Relaxed structures: Fm-3m TiN(100) on I-42d AgInTe2(001)

5 cells of TiN(100) on 1 of AgInTe2(001), with [031] along [100]; the film is strained by −2.9% and −2.9% in the plane and +1.2% along its normal. The learned potential PET-MAD placed the film on the substrate, for up to three pairs of terminations. DFT then relaxed up to 6 Å on each side of the interface, with the rest of the substrate held and the rest of the film rigid, and the same atoms of each slab alone.

The strained slab of Fm-3m TiN(100) alone (30 N and 30 Ti atoms), relaxed in r2SCAN+rVV10:
60
Lattice="6.4964 0 0 0 6.4964 0 0 0 24" pbc="T T F"
N 4.399 0.568 6.587
N 1.8 1.867 6.587
N 5.698 3.167 6.587
N 3.1 4.466 6.587
N 0.501 5.765 6.587
Ti 6.348 1.218 6.789
Ti 3.749 2.517 6.789
Ti 1.151 3.817 6.788
Ti 5.048 5.116 6.788
Ti 2.45 6.415 6.789
Ti 4.399 0.568 8.828
N 6.348 1.218 8.775
Ti 1.8 1.868 8.828
N 3.749 2.517 8.775
Ti 5.698 3.167 8.828
N 1.151 3.817 8.775
Ti 3.1 4.466 8.828
N 5.049 5.116 8.775
Ti 0.501 5.766 8.828
N 2.45 6.415 8.775
Ti 6.348 1.218 10.877
Ti 3.749 2.517 10.877
Ti 1.151 3.817 10.877
Ti 5.048 5.116 10.877
Ti 2.45 6.415 10.877
N 4.399 0.569 10.959
N 1.8 1.868 10.959
N 5.698 3.167 10.959
N 3.1 4.466 10.959
N 0.501 5.766 10.959
Ti 4.399 0.568 13.087
N 6.349 1.219 13.054
Ti 1.8 1.867 13.087
N 3.75 2.518 13.054
Ti 5.698 3.167 13.087
N 1.152 3.817 13.054
Ti 3.1 4.466 13.087
N 5.05 5.116 13.054
Ti 0.501 5.765 13.087
N 2.451 6.416 13.054
N 4.397 0.571 15.205
Ti 6.344 1.22 15.182
N 1.799 1.87 15.205
Ti 3.746 2.519 15.182
N 5.697 3.169 15.205
Ti 1.147 3.819 15.182
N 3.098 4.468 15.205
Ti 5.045 5.118 15.182
N 0.499 5.768 15.205
Ti 2.446 6.417 15.182
Ti 4.398 0.571 17.214
Ti 1.799 1.87 17.214
Ti 5.697 3.169 17.214
Ti 3.099 4.468 17.214
Ti 0.5 5.768 17.214
N 6.348 1.218 17.431
N 3.749 2.518 17.431
N 1.15 3.817 17.431
N 5.048 5.116 17.431
N 2.45 6.416 17.431
